Relaxed surfaces of Sc5Ge4 (Pnma)

Miller indices refer to the conventional cell with roughly a = 7.2 Å, b = 13.8 Å, c = 7.2 Å. A slab's termination, or an adsorbate's site, needn't be the most stable one. Unless it was free, the lattice is the bulk crystal's, which may come from another functional.

A (010) slab with O added as an adsorbate (16 Ge, 1 O and 20 Sc atoms), relaxed in r2SCAN with the first 18 atoms held:
37
Lattice="7.1618 0 0 0 7.2283 0 0 0 27.4789" pbc="T T F"
Ge 5.045 3.626 6.268
Ge 1.464 7.216 6.268
Sc 6.369 1.335 7.111
Sc 2.788 2.279 7.111
Sc 0.171 4.93 7.096
Sc 3.752 5.913 7.096
Ge 4.173 0.878 8.995
Ge 0.592 2.736 8.995
Sc 1.498 0.007 9.076
Sc 5.079 3.607 9.076
Ge 2.399 4.575 9.077
Ge 5.98 6.267 9.077
Sc 6.298 1.183 10.861
Sc 2.717 2.431 10.861
Sc 0.221 4.903 11.092
Sc 3.802 5.939 11.092
Ge 1.575 0.221 11.895
Ge 5.156 3.393 11.895
Ge 2.055 3.854 13.076
Ge 5.625 7.006 13.09
Sc 6.998 2.343 13.816
Sc 3.423 1.306 13.853
Sc 4.491 4.808 14.142
Sc 0.884 6.025 14.125
Ge 1.242 0.968 15.863
Ge 4.801 2.679 15.908
Ge 3.027 6.377 15.919
Sc 5.736 0.047 16.002
Sc 2.092 3.598 16.001
Ge 6.601 4.467 15.997
Sc 4.466 4.916 17.834
Sc 3.377 1.203 18.105
Sc 0.986 6.015 18.095
Sc 0.379 1.808 18.538
Ge 2.295 3.69 18.772
Ge 5.672 7.112 18.768
O 1.745 0.424 18.927

A (010) slab (16 Ge and 20 Sc atoms), relaxed in r2SCAN with the first 18 atoms held:
36
Lattice="7.1618 0 0 0 7.2283 0 0 0 27.4789" pbc="T T F"
Ge 5.045 3.626 6.268
Ge 1.464 7.216 6.268
Sc 6.369 1.335 7.111
Sc 2.788 2.279 7.111
Sc 0.171 4.93 7.096
Sc 3.752 5.913 7.096
Ge 4.173 0.878 8.995
Ge 0.592 2.736 8.995
Sc 1.498 0.007 9.076
Sc 5.079 3.607 9.076
Ge 2.399 4.575 9.077
Ge 5.98 6.267 9.077
Sc 6.298 1.183 10.861
Sc 2.717 2.431 10.861
Sc 0.221 4.903 11.092
Sc 3.802 5.939 11.092
Ge 1.575 0.221 11.895
Ge 5.156 3.393 11.895
Ge 1.999 3.832 13.086
Ge 5.58 7.009 13.086
Sc 3.352 1.286 13.89
Sc 6.931 2.328 13.89
Sc 4.436 4.798 14.119
Sc 0.856 6.043 14.119
Ge 1.171 0.962 15.905
Ge 4.753 2.653 15.906
Sc 2.072 3.62 15.905
Sc 5.653 7.222 15.905
Ge 6.559 4.492 15.986
Ge 2.978 6.351 15.987
Sc 3.4 1.316 17.888
Sc 6.981 2.299 17.889
Sc 4.363 4.95 17.873
Sc 0.783 5.893 17.874
Ge 5.688 0.009 18.716
Ge 2.107 3.604 18.716
